Relaxed crystal structures

Cu3SbSe3 (Pnma), relaxed in r2SCAN+rVV10:
{"group": "Pnma", "cell": {"a": 7.974, "b": 10.573, "c": 6.745}, "sites": [["Cu", "4c", 0.2053, 0.25, 0.0533], ["Cu", "8d", 0.1016, 0.0509, 0.2297], ["Sb", "4c", 0.2502, 0.25, 0.6164], ["Se", "4c", 0.0065, 0.25, 0.3585], ["Se", "8d", 0.1581, 0.0589, 0.8459]]}

Ag5SbSe4 (Cmc21), relaxed in r2SCAN+rVV10:
{"group": "Cmc2_1", "cell": {"a": 8.095, "b": 12.768, "c": 8.826}, "sites": [["Sb", "4a", 0, 0.3176, 0.1], ["Ag", "4a", 0.5, 0.3543, 0.1701], ["Ag", "8b", 0.1862, 0.0499, 0.3173], ["Ag", "8b", 0.3233, 0.1183, 0.0114], ["Se", "4a", 0, 0.0322, 0.0302], ["Se", "4a", 0.5, 0.0082, 0.2084], ["Se", "8b", 0.2357, 0.2588, 0.2789]]}

Tl3SbSe3 (R3m), relaxed in r2SCAN+rVV10:
{"group": "R3m", "cell": {"a": 9.028, "c": 9.053}, "sites": [["Tl", "9b", 0.8733, 0.1267, 0.55], ["Sb", "3a", 0, 0, -0.0106], ["Se", "9b", 0.1462, 0.8538, 0.8539]]}

Tl3SbTeSe2 (Cm), relaxed in r2SCAN+rVV10:
{"group": "Cm", "cell": {"a": 7.675, "b": 10.011, "c": 6.382, "beta": 115.11}, "sites": [["Tl", "2a", 0.549, 0, 0.167], ["Tl", "4b", 0.3933, 0.1851, 0.5977], ["Sb", "2a", 0.0222, 0, 0.0577], ["Te", "2a", 0.983, 0, 0.5994], ["Se", "4b", 0.8006, 0.201, 1.016]]}

Tl3SbTeSe2 (P212121), relaxed in r2SCAN+rVV10:
{"group": "P2_12_12_1", "cell": {"a": 9.566, "b": 9.603, "c": 9.645}, "sites": [["Tl", "4a", 0.0576, 0.0612, 0.0385], ["Tl", "4a", 0.5899, 0.599, 0.5887], ["Tl", "4a", 0.8178, 0.8125, 0.7936], ["Sb", "4a", 0.3027, 0.3022, 0.2954], ["Te", "4a", 0.035, 0.2365, 0.3984], ["Se", "4a", 0.3804, 0.0518, 0.2325], ["Se", "4a", 0.2395, 0.4046, 0.0549]]}

Tl2AgSbSe3 (P213), relaxed in r2SCAN+rVV10:
{"group": "P2_13", "cell": {"a": 9.42}, "sites": [["Tl", "4a", 0.0663, 0.0663, 0.0663], ["Ag", "4a", 0.4992, 0.4992, 0.4992], ["Tl", "4a", 0.8185, 0.8185, 0.8185], ["Sb", "4a", 0.2912, 0.2912, 0.2912], ["Se", "12b", 0.0329, 0.2428, 0.3697]]}

Tl2CuSbSe3 (P213), relaxed in r2SCAN+rVV10:
{"group": "P2_13", "cell": {"a": 9.273}, "sites": [["Tl", "4a", 0.0625, 0.0625, 0.0625], ["Cu", "4a", 0.4658, 0.4658, 0.4658], ["Tl", "4a", 0.8054, 0.8054, 0.8054], ["Sb", "4a", 0.2939, 0.2939, 0.2939], ["Se", "12b", 0.0345, 0.2296, 0.3805]]}

Tl2AuSbSe3 (P213), relaxed in r2SCAN+rVV10:
{"group": "P2_13", "cell": {"a": 9.405}, "sites": [["Tl", "4a", 0.0643, 0.0643, 0.0643], ["Au", "4a", 0.4812, 0.4812, 0.4812], ["Tl", "4a", 0.819, 0.819, 0.819], ["Sb", "4a", 0.2891, 0.2891, 0.2891], ["Se", "12b", 0.0279, 0.239, 0.3649]]}

Tl3SbTeSe2 (P31), relaxed in r2SCAN+rVV10:
{"group": "P3_1", "cell": {"a": 10.067, "c": 7.61}, "sites": [["Tl", "3a", 0.4765, 0.8804, 0.405], ["Tl", "3a", 0.4703, 0.2519, 0.4418], ["Tl", "3a", 0.0826, 0.8823, 0.4474], ["Sb", "3a", 0.3273, 0.008, 0.0185], ["Te", "3a", 0.4715, 0.871, 0.8406], ["Se", "3a", 0.4596, 0.2644, 0.8508], ["Se", "3a", 0.0647, 0.8728, 0.8623]]}

Tl3SbTeSe2 (P21), relaxed in r2SCAN+rVV10:
{"group": "P2_1", "cell": {"a": 9.6, "b": 9.625, "c": 9.603, "beta": 90.18}, "sites": [["Tl", "2a", 0.0632, 0.052, 0.7962], ["Tl", "2a", 0.6017, 0.5843, 0.341], ["Tl", "2a", 0.812, 0.7981, 0.5484], ["Tl", "2a", 0.4461, 0.9497, 0.3026], ["Tl", "2a", 0.9108, 0.3968, 0.8373], ["Tl", "2a", 0.6793, 0.1905, 0.0639], ["Sb", "2a", 0.3079, 0.2961, 0.0428], ["Sb", "2a", 0.2028, 0.6982, 0.5548], ["Te", "2a", 0.0388, 0.2313, 0.1419], ["Te", "2a", 0.269, 0.592, 0.289], ["Se", "2a", 0.3879, 0.045, 0.9861], ["Se", "2a", 0.2451, 0.3943, 0.7997], ["Se", "2a", 0.4515, 0.7628, 0.636], ["Se", "2a", 0.1042, 0.9387, 0.4861]]}

Tl3SbTeSe2 (Cm), relaxed in r2SCAN+rVV10:
{"group": "Cm", "cell": {"a": 7.432, "b": 10.967, "c": 6.319, "beta": 118.94}, "sites": [["Tl", "2a", 0.284, 0, 0.663], ["Tl", "4b", 0.5046, 0.2252, 0.2872], ["Sb", "2a", -0.1794, 0, -0.2357], ["Te", "2a", 0.7626, 0, 0.1757], ["Se", "4b", 1.0659, 0.1804, 0.8515]]}
